Relaxed crystal structures

TaW2N (P4/nmm), relaxed in r2SCAN:
{"group": "P4/nmm", "origin": 2, "cell": {"a": 3.109, "c": 11.009}, "sites": [["W", "2c", 0.25, 0.25, 0.0751], ["W", "2c", 0.25, 0.25, 0.7847], ["Ta", "2c", 0.25, 0.25, 0.382], ["N", "2c", 0.25, 0.25, 0.5866]]}

WRe2N (P3m1), relaxed in r2SCAN:
{"group": "P3m1", "cell": {"a": 2.836, "c": 14.362}, "sites": [["N", "1c", "2/3", "1/3", 0], ["W", "1b", "1/3", "2/3", 0.1025], ["Re", "1c", "2/3", "1/3", 0.2496], ["N", "1b", "1/3", "2/3", 0.3502], ["W", "1c", "2/3", "1/3", 0.4475], ["Re", "1b", "1/3", "2/3", 0.6041], ["Re", "1c", "2/3", "1/3", 0.755], ["Re", "1b", "1/3", "2/3", 0.9046]]}

WRe2N (P-3m1), relaxed in r2SCAN:
{"group": "P-3m1", "cell": {"a": 2.833, "c": 14.404}, "sites": [["Re", "2d", "1/3", "2/3", 0.0713], ["N", "2d", "2/3", "1/3", 0.1718], ["W", "2d", "1/3", "2/3", 0.2689], ["Re", "2d", "2/3", "1/3", 0.4258]]}

WRe2N (P-6m2), relaxed in r2SCAN:
{"group": "P-6m2", "cell": {"a": 2.83, "c": 14.42}, "sites": [["N", "1e", "2/3", "1/3", 0], ["W", "2h", "1/3", "2/3", 0.0986], ["Re", "2i", "2/3", "1/3", 0.2565], ["Re", "2h", "1/3", "2/3", 0.4022], ["N", "1f", "2/3", "1/3", 0.5]]}

WRe2N (P-6m2), relaxed in PBEsol:
{"group": "P-6m2", "cell": {"a": 2.822, "c": 14.353}, "sites": [["N", "1e", "2/3", "1/3", 0], ["W", "2h", "1/3", "2/3", 0.0983], ["Re", "2i", "2/3", "1/3", 0.2562], ["Re", "2h", "1/3", "2/3", 0.4025], ["N", "1f", "2/3", "1/3", 0.5]]}

MoRe2N (P-6m2), relaxed in r2SCAN:
{"group": "P-6m2", "cell": {"a": 2.828, "c": 14.39}, "sites": [["N", "1e", "2/3", "1/3", 0], ["Mo", "2h", "1/3", "2/3", 0.0971], ["Re", "2i", "2/3", "1/3", 0.256], ["Re", "2h", "1/3", "2/3", 0.402], ["N", "1f", "2/3", "1/3", 0.5]]}

W2OsN (P63/mmc), relaxed in r2SCAN:
{"group": "P6_3/mmc", "cell": {"a": 2.841, "c": 28.698}, "sites": [["N", "2a", 0, 0, 0], ["W", "4f", "1/3", "2/3", 0.049], ["Os", "4e", 0, 0, 0.125], ["W", "4f", "1/3", "2/3", 0.2004], ["N", "2b", 0, 0, 0.25]]}

W2OsN (P-6m2), relaxed in r2SCAN:
{"group": "P-6m2", "cell": {"a": 2.811, "c": 7.351}, "sites": [["W", "2h", "1/3", "2/3", 0.1971], ["Os", "1f", "2/3", "1/3", 0.5], ["N", "1a", 0, 0, 0]]}

W2OsN (P4/nmm), relaxed in r2SCAN:
{"group": "P4/nmm", "origin": 2, "cell": {"a": 2.937, "c": 11.762}, "sites": [["Os", "2c", 0.25, 0.25, 0.0773], ["W", "2c", 0.25, 0.25, 0.7709], ["W", "2c", 0.25, 0.25, 0.3877], ["N", "2c", 0.25, 0.25, 0.5834]]}
